Relaxed surfaces of Cu2SnSSe2 (Cc)

Miller indices refer to the conventional cell with roughly a = 6.8 Å, b = 11.8 Å, c = 6.8 Å, beta = 109.4°. A slab's termination, or an adsorbate's site, needn't be the most stable one. Unless it was free, the lattice is the bulk crystal's, which may come from another functional.

A (001) slab (8 Cu, 4 S, 8 Se and 4 Sn atoms), relaxed in r2SCAN+rVV10 with the first 12 atoms held:
24
Lattice="6.8491 0 0 3.4245 5.9239 0 0 0 24.8085" pbc="T T F"
Se 4.379 1.024 10.388
Se 8.055 3.105 10.367
S 4.614 4.887 10.488
Sn 6.796 1.059 11.177
Cu 3.454 3.085 11.214
Cu 6.765 4.952 11.214
Se 3.471 2.819 13.594
Se 6.644 4.899 13.615
S 6.879 1.037 13.715
Cu 2.181 0.972 14.441
Cu 5.719 2.839 14.441
Sn 9.061 4.865 14.405
Se 5.769 2.851 7.162
Se 8.998 4.941 7.171
S 2.332 1.075 7.306
Cu 8.033 2.897 7.944
Sn 4.583 4.966 7.892
Cu 4.48 0.996 7.955
Se 2.264 0.949 16.855
Se 5.701 2.904 16.85
S 9.15 4.877 16.885
Cu 8.016 2.987 17.022
Cu 4.505 4.887 17.023
Sn 4.551 0.934 18.219

A (13-1) slab (16 Cu, 8 S, 16 Se and 8 Sn atoms), relaxed in r2SCAN+rVV10 with the first 24 atoms held:
48
Lattice="7.8854 0 0 -1.9836 10.2863 0 0 0 25.0015" pbc="T T F"
Se 1.868 0.543 10.369
S 6.028 0.66 10.436
Se 3.963 4.211 10.408
Se 1.86 7.358 10.429
S 6.02 7.461 10.517
Se 0.021 4.046 10.641
Sn 3.903 1.81 11.219
Cu 5.948 5.306 11.204
Cu -0.035 8.597 11.238
Cu -0.027 1.722 11.263
Sn 3.895 8.585 11.336
Cu 2.005 5.165 11.404
Se 5.803 5.126 13.597
Se 0.012 8.794 13.636
Se -0.107 1.655 13.658
S 4.053 1.758 13.746
S 2.077 5.244 13.665
Se 3.955 8.63 13.87
Sn -0.048 6.393 14.447
Cu 1.997 9.889 14.432
Cu 5.883 2.894 14.467
Cu 3.907 6.305 14.492
Sn 1.928 2.882 14.564
Cu 5.94 9.748 14.633
Se 3.843 6.229 7.147
Se 5.814 2.815 7.178
Se 5.922 9.915 7.214
S 2.038 2.887 7.254
S 0.106 6.354 7.331
Se 1.962 9.754 7.431
Cu 2.052 0.727 7.951
Cu 3.876 3.985 7.98
Cu 2.021 7.507 8.011
Sn 5.882 7.492 7.951
Cu 5.889 0.593 8.087
Sn 0.02 3.942 8.068
Se 6.023 2.859 16.876
Se 4.047 6.333 16.917
S 0.169 6.356 16.923
S 5.905 9.706 16.878
Se 1.996 9.822 16.857
Cu 2.056 7.516 17.034
Cu 1.884 0.527 17.075
Se 2.022 2.887 17.149
Cu 4.054 4.031 17.106
Cu 0.033 4.164 17.079
Sn 6.032 7.514 18.241
Sn 5.995 0.579 18.28

A (110) slab (16 Cu, 8 S, 16 Se and 8 Sn atoms), relaxed in r2SCAN+rVV10 with the first 20 atoms held:
48
Lattice="8.8303 0 0 -0.0249 10.4758 0 0 0 25.6716" pbc="T T F"
S 6.489 0.974 10.845
S 2.062 6.212 10.845
Sn 1.004 3.918 11.024
Sn 5.407 9.156 11.024
S 2.885 2.417 11.836
S 7.287 7.655 11.836
Cu 2.061 0.312 11.954
Cu 6.463 5.55 11.954
Se 8.027 3.946 12.802
Se 3.6 9.184 12.802
Cu 7.246 1.671 12.87
Cu 2.818 6.909 12.87
Se 0.19 0.159 13.457
Se 4.593 5.397 13.457
Cu 3.728 3.188 13.799
Cu 8.13 8.426 13.799
Se 5.432 1.616 14.436
Se 1.005 6.854 14.436
Cu 0.111 4.671 14.902
Cu 4.514 9.909 14.902
Se 2.17 5.819 7.123
Se 8.693 6.609 7.626
Se 3.779 1.862 7.748
Cu 2.271 3.663 7.858
Cu 3.325 10.22 8.641
Se 4.755 8.359 8.715
Se 0.124 3.058 8.77
Cu 7.534 4.956 8.761
Cu 3.49 6.297 9.066
Cu 8.373 1.037 9.782
Se 5.464 4.998 9.794
Se 1.249 10.012 9.751
Sn 4.669 2.562 9.999
Sn 0.218 7.678 9.989
Se 1.934 3.198 15.395
Se 6.418 8.578 15.501
Sn 5.555 6.195 15.656
Sn 0.983 0.847 15.773
S 7.211 4.489 16.385
S 2.921 9.959 16.512
Sn 1.926 7.696 16.666
Sn 5.853 2.161 16.947
Cu 2.981 4.485 16.884
Cu 7.83 9.118 17.292
S 8.105 0.865 17.502
S 3.864 6.304 17.539
Cu 8.202 5.927 17.594
Se 0.312 7.676 18.643

A (010) slab (8 Cu, 4 S, 8 Se and 4 Sn atoms), relaxed in r2SCAN+rVV10 with the first 8 atoms held:
24
Lattice="6.8491 0 0 2.3192 6.4545 0 0 0 24.3677" pbc="T T F"
Cu 6.82 2.406 11.217
Se 6.698 0.005 11.269
S 4.669 3.132 11.282
Sn 4.586 5.67 11.304
Cu 3.509 2.406 13.084
Se 1.261 3.253 13.064
Se 3.525 0.026 13.35
Cu 8.093 5.633 13.33
Se 4.684 3.27 7.133
Se 2.386 6.381 7.114
Cu 6.577 2.064 7.819
Cu 4.366 5.496 7.898
Cu 8.163 5.759 9.088
Sn 3.43 2.468 9.153
S 5.912 6.384 9.232
Se 7.879 3.329 9.289
Se 4.468 3.262 15.118
S 2.395 6.367 15.112
Sn 6.89 2.413 15.152
Cu 4.588 5.696 15.262
Cu 3.125 2.031 16.612
S 1.24 3.105 17.138
Se 5.729 6.285 17.245
Sn 8.282 5.713 17.527

A (010) slab (16 Cu, 8 S, 16 Se and 8 Sn atoms), relaxed in r2SCAN+rVV10:
48
Lattice="7.8854 0 0 -0.0164 11.2124 0 0 0 26.4138" pbc="T T F"
Se 7.842 11.119 7.218
Se 3.927 11.163 7.19
Cu 5.922 10.138 7.938
Cu 1.94 10.206 7.882
Sn 7.727 6.629 8.817
Cu 7.84 1.292 9.09
Sn 4.034 1.463 9.211
S 1.853 2.689 9.239
Se 6.067 2.948 9.152
Se 1.818 8.366 9.281
S 5.744 8.375 9.291
Cu 3.837 7.379 9.82
Se 0.119 0.131 11.25
Cu 6.024 4.177 11.177
Cu 1.966 9.807 11.199
Sn 1.937 4.129 11.263
Se 4.05 5.598 11.289
S 7.796 5.606 11.252
Sn 5.964 9.808 11.32
S 3.827 11.18 11.279
Cu 3.894 1.335 13.099
Se 5.879 2.693 13.053
Cu 7.861 6.913 13.107
Se 1.951 8.287 13.053
Cu 7.837 1.335 13.314
Cu 3.918 6.913 13.306
Se 1.936 2.693 13.36
Se 5.894 8.287 13.361
Se 0.108 5.598 15.125
Sn 2.021 9.808 15.093
S 7.769 11.18 15.135
Se 4.061 0.131 15.164
Sn 5.879 4.129 15.151
Cu 2.081 4.177 15.237
S 3.853 5.606 15.162
Cu 5.909 9.807 15.214
Cu 7.78 7.379 16.594
S 1.801 8.375 17.122
Se 5.76 8.366 17.132
Sn 0.091 1.463 17.203
S 5.796 2.689 17.174
Cu 3.897 1.292 17.323
Se 2.124 2.948 17.262
Sn 3.785 6.629 17.597
Cu 1.979 10.138 18.476
Cu 5.883 10.206 18.532
Se 3.899 11.119 19.196
Se -0.015 11.163 19.224
